Relaxed structures from a DFT study of an O vacancy holding one H in amorphous In-Ga-Zn oxide (In:Ga:Zn = 2:1:3)

They can include metastable forms and reference structures, such as a clean host or a free molecule. Learned potentials proposed many of the starting structures, and made any amorphous part.

A periodic cell (Ga12HIn24O89Zn36, charge +1), relaxed in r2SCAN:
162
Lattice="12.5641 0 0 0 12.5641 0 0 0 12.5641" pbc="T T T"
Zn 5.223 6.717 0.001
Zn 6.386 11.636 0
In 9.737 1.58 0.12
In 12.546 8.95 0.248
O 2.798 2.058 0.332
O 3.793 5.006 0.352
O 0.809 7.012 0.441
O 9.057 9.806 0.364
O 10.271 5.618 0.497
Zn 4.184 9.706 0.501
O 4.37 11.913 0.579
O 0.689 0.312 0.845
O 5.771 2.293 0.812
O 6.521 5.558 0.812
Ga 0.92 2.156 0.912
Zn 2.579 6.442 0.856
O 3.96 7.849 0.953
H 9.338 9.097 0.965
O 11.517 2.501 1.136
O 8.643 3.146 1.162
Zn 1.727 11.306 1.29
Ga 11.612 12.353 1.498
O 7.233 8.3 1.635
In 5.195 4.152 1.719
O 11.874 10.496 1.729
O 9.82 0.273 1.837
Zn 8.837 11.203 1.848
O 6.994 11.751 1.873
Zn 6.635 1.196 2.096
O 11.219 7.89 2.23
Ga 10.463 6.153 2.264
Zn 6.604 9.846 2.53
Zn 4.215 11.958 2.554
O 4.638 9.967 2.673
O 1.141 2.692 2.813
O 2.354 6.054 2.807
O 1.69 8.811 2.76
Zn 11.78 3.389 2.863
In 7.101 6.642 2.886
Ga 8.468 3.596 2.998
O 11.924 5.319 3.009
O 8.904 5.576 2.955
In 0.558 7.056 3.01
O 2.314 11.821 3.049
O 5.074 6.315 3.149
In 3.701 7.873 3.095
Ga 10.996 9.526 3.091
O 6.719 4.197 3.28
Zn 2.2 4.25 3.436
O 9.244 9.983 3.367
O 11.879 0.3 3.456
O 7.897 1.722 3.459
O 4.066 3.539 3.508
O 5.295 0.594 3.642
Zn 9.964 1.2 3.596
O 10.134 3.143 3.927
In 1.2 0.843 4.134
In 1.629 10.072 4.372
Ga 4.546 2.045 4.518
Zn 5.334 4.867 4.496
O 6.813 10.537 4.539
In 7.371 0.008 4.572
O 11.948 10.034 4.59
Zn 4.859 10.263 4.65
O 7.127 7.84 4.744
Ga 8.399 9.205 4.936
O 3.437 8.92 5.001
O 9.432 12.558 5.034
O 0.283 7.423 5.092
O 9.894 7.92 5.08
Zn 11.233 11.819 5.099
O 2.906 1.569 5.288
O 1.63 4.861 5.392
O 1.382 11.683 5.608
O 0.052 2.275 5.821
O 5.799 2.547 5.779
Zn 10.879 3.258 5.813
O 7.899 5.336 5.762
Ga 0.14 5.837 5.94
Zn 11.535 8.611 5.929
Ga 9.398 6.387 5.968
O 4.979 5.708 6.103
Zn 1.791 3.009 6.197
In 7.629 3.429 6.345
O 10.927 5.286 6.283
O 4.49 11.107 6.399
Zn 3.171 5.538 6.522
In 6.536 6.962 6.645
Zn 3.025 12.53 6.634
O 7.29 0.108 6.678
O 8.459 10.012 6.659
O 9.44 2.564 6.922
Zn 9.38 0.482 7.032
O 11.315 12.365 6.998
In 6.551 10.75 7.132
In 3.699 9.211 7.167
O 1.608 9.318 7.31
Zn 6.059 1.339 7.387
O 8.611 7.286 7.46
Zn 12.391 1.407 7.595
O 2.86 3.85 7.586
O 5.732 8.77 7.565
In 0.338 11.062 7.556
O 11.413 9.374 7.674
O 0.393 6.284 7.773
O 1.567 0.267 7.908
O 3.161 7.09 7.861
O 4.359 0.788 8.02
Ga 1.425 7.723 8.227
O 7.009 2.82 8.294
In 9.354 9.229 8.39
O 12.176 3.681 8.6
O 6.245 5.973 8.689
In 11.155 5.542 8.771
In 3.887 2.538 8.927
Zn 1.407 4.277 8.875
O 9.189 0.742 9.07
O 9.188 4.88 9.053
O 6.366 11.29 9.233
In 9.051 2.8 9.3
O 3.808 10.04 9.287
Zn 6.43 4.213 9.492
In 4.167 6.128 9.489
In 8.105 6.68 9.461
Zn 4.519 12.042 9.494
O 12.167 1.116 9.563
O 10.461 7.613 9.584
Zn 11.86 9.047 9.698
O 0.232 10.81 9.711
Zn 1.449 0.639 9.814
O 7.741 8.724 9.837
In 5.724 9.233 9.903
O 9.685 10.767 9.912
O 2.115 2.537 9.968
O 1.134 8.181 9.998
Zn 8.037 12.024 9.996
Zn 10.861 12.396 9.978
O 4.581 4.11 10.095
O 2.242 5.454 10.241
Zn 12.166 2.833 10.412
In 2.077 10.19 10.48
O 2.849 12.225 10.718
O 4.938 1.317 10.805
O 11.766 5.57 10.811
O 4.946 7.465 10.809
O 7.431 3.422 11.005
O 10.263 2.919 11.127
Zn 0.862 6.506 11.112
Zn 10.394 6.856 11.453
In 2.779 3.779 11.578
O 8.363 6.722 11.562
Ga 6.451 1.985 11.677
Zn 10.486 10.396 11.691
O 7.58 0.473 11.752
O 5.946 9.845 11.989
Ga 3.663 0.686 12.075
O 0.696 3.482 12.094
O 10.778 12.328 12.054
Zn 7.526 8.509 12.237
Zn 11.478 4.234 12.44
In 8.262 4.805 12.51
O 2.016 9.939 12.559

A periodic cell (Ga12HIn24O89Zn36, charge +1), relaxed in HSE06:
162
Lattice="12.5641 0 0 0 12.5641 0 0 0 12.5641" pbc="T T T"
Zn 5.202 6.682 0.008
In 9.869 1.607 0.153
O 2.762 2.043 0.318
In 0.02 8.998 0.261
O 9.069 9.801 0.335
O 3.778 4.965 0.378
O 10.245 5.613 0.502
O 0.821 7.05 0.452
Zn 4.174 9.655 0.504
O 4.305 11.939 0.585
O 5.778 2.278 0.805
O 6.517 5.528 0.808
O 0.622 0.318 0.864
Ga 0.904 2.169 0.916
Zn 2.569 6.413 0.888
H 9.407 9.106 0.912
O 3.952 7.81 0.978
O 8.665 3.12 1.149
O 11.545 2.555 1.16
Zn 1.861 11.437 1.173
O 7.227 8.294 1.625
In 5.21 4.121 1.713
O 9.912 0.25 1.844
O 11.806 10.465 1.766
Zn 8.864 11.208 1.813
O 7.011 11.733 1.84
Ga 11.7 12.316 1.761
Zn 6.651 1.166 2.073
Ga 10.452 6.132 2.265
O 11.197 7.86 2.258
Zn 6.612 9.848 2.523
Zn 4.236 11.953 2.567
O 4.639 9.967 2.665
O 1.154 2.675 2.831
O 2.342 6.053 2.834
O 1.687 8.79 2.766
Zn 11.796 3.395 2.901
O 8.883 5.563 2.94
In 7.104 6.654 2.876
Ga 8.466 3.581 2.982
O 11.924 5.318 2.994
In 0.545 7.053 3.014
O 2.311 11.847 3.013
In 3.691 7.858 3.106
Ga 10.953 9.472 3.126
O 5.091 6.33 3.157
O 6.718 4.158 3.266
O 7.908 1.682 3.435
O 9.218 9.981 3.371
O 4.08 3.536 3.508
Zn 2.214 4.245 3.455
O 11.915 0.317 3.568
O 5.309 0.596 3.648
Zn 9.927 1.198 3.619
O 10.127 3.135 3.926
In 1.257 0.848 4.162
In 1.628 10.095 4.318
Ga 4.578 2.055 4.52
Zn 5.351 4.877 4.48
O 6.809 10.542 4.531
In 7.36 0.005 4.585
O 11.944 10.026 4.586
O 7.128 7.834 4.744
Zn 4.876 10.227 4.656
Ga 8.383 9.205 4.941
O 3.429 8.924 4.987
O 9.42 12.547 5.045
O 0.273 7.405 5.084
O 9.888 7.933 5.093
Zn 11.21 11.784 5.14
O 2.936 1.581 5.297
O 1.636 4.863 5.414
O 1.408 11.672 5.582
O 0.06 2.292 5.841
O 5.842 2.545 5.768
Zn 10.873 3.278 5.825
O 7.905 5.345 5.765
Zn 11.549 8.603 5.932
Ga 0.144 5.838 5.956
Ga 9.4 6.396 5.975
O 4.996 5.701 6.099
Zn 1.803 3.018 6.211
O 10.929 5.296 6.266
In 7.63 3.463 6.381
O 4.497 11.086 6.407
Zn 3.193 5.526 6.54
In 6.537 6.961 6.645
Zn 3.05 12.52 6.631
O 7.268 0.088 6.674
O 8.432 9.992 6.666
O 9.427 2.576 6.911
Zn 9.362 0.505 7.028
O 11.314 12.329 7.018
In 6.543 10.737 7.146
In 3.698 9.201 7.155
O 1.623 9.311 7.313
Zn 6.074 1.351 7.386
O 8.604 7.282 7.465
O 5.718 8.756 7.548
Zn 12.409 1.359 7.556
O 2.869 3.845 7.607
In 0.351 11.038 7.558
O 11.418 9.368 7.675
O 0.37 6.32 7.774
O 1.581 0.228 7.889
O 3.162 7.078 7.873
O 4.37 0.808 8.022
Ga 1.434 7.725 8.231
O 7.006 2.839 8.3
In 9.35 9.219 8.384
O 12.187 3.751 8.628
O 6.246 5.975 8.697
In 11.16 5.573 8.81
Zn 1.425 4.293 8.895
O 9.134 0.78 9.046
In 3.88 2.534 8.951
O 9.199 4.89 9.057
O 6.347 11.265 9.224
In 9.037 2.824 9.33
O 3.809 10.018 9.283
O 12.169 1.131 9.506
Zn 6.414 4.215 9.508
In 4.165 6.129 9.497
In 8.099 6.678 9.459
Zn 4.508 12.025 9.463
O 10.448 7.627 9.585
Zn 11.865 9.058 9.694
O 0.269 10.809 9.697
Zn 1.439 0.624 9.788
O 7.72 8.708 9.838
O 9.669 10.76 9.846
In 5.714 9.214 9.905
Zn 10.791 12.465 9.902
O 2.113 2.532 9.975
O 1.143 8.191 9.993
Zn 8.027 12.018 9.998
O 4.564 4.122 10.088
O 2.249 5.465 10.268
Zn 12.165 2.83 10.385
In 2.088 10.184 10.462
O 2.854 12.225 10.701
O 4.91 1.372 10.791
O 11.768 5.628 10.837
O 4.944 7.449 10.815
O 7.433 3.413 11.009
O 10.283 2.949 11.125
Zn 0.873 6.543 11.124
Zn 10.368 6.873 11.463
In 2.763 3.777 11.582
O 8.35 6.696 11.552
O 7.469 0.413 11.702
Ga 6.45 1.97 11.667
Zn 10.463 10.49 11.667
O 10.642 12.41 11.887
Ga 3.664 0.712 12.04
O 5.905 9.821 11.987
O 0.693 3.483 12.085
Zn 7.531 8.507 12.233
Zn 11.494 4.278 12.416
In 8.261 4.788 12.517
O 2.057 9.966 12.541
Zn 6.33 11.612 12.554
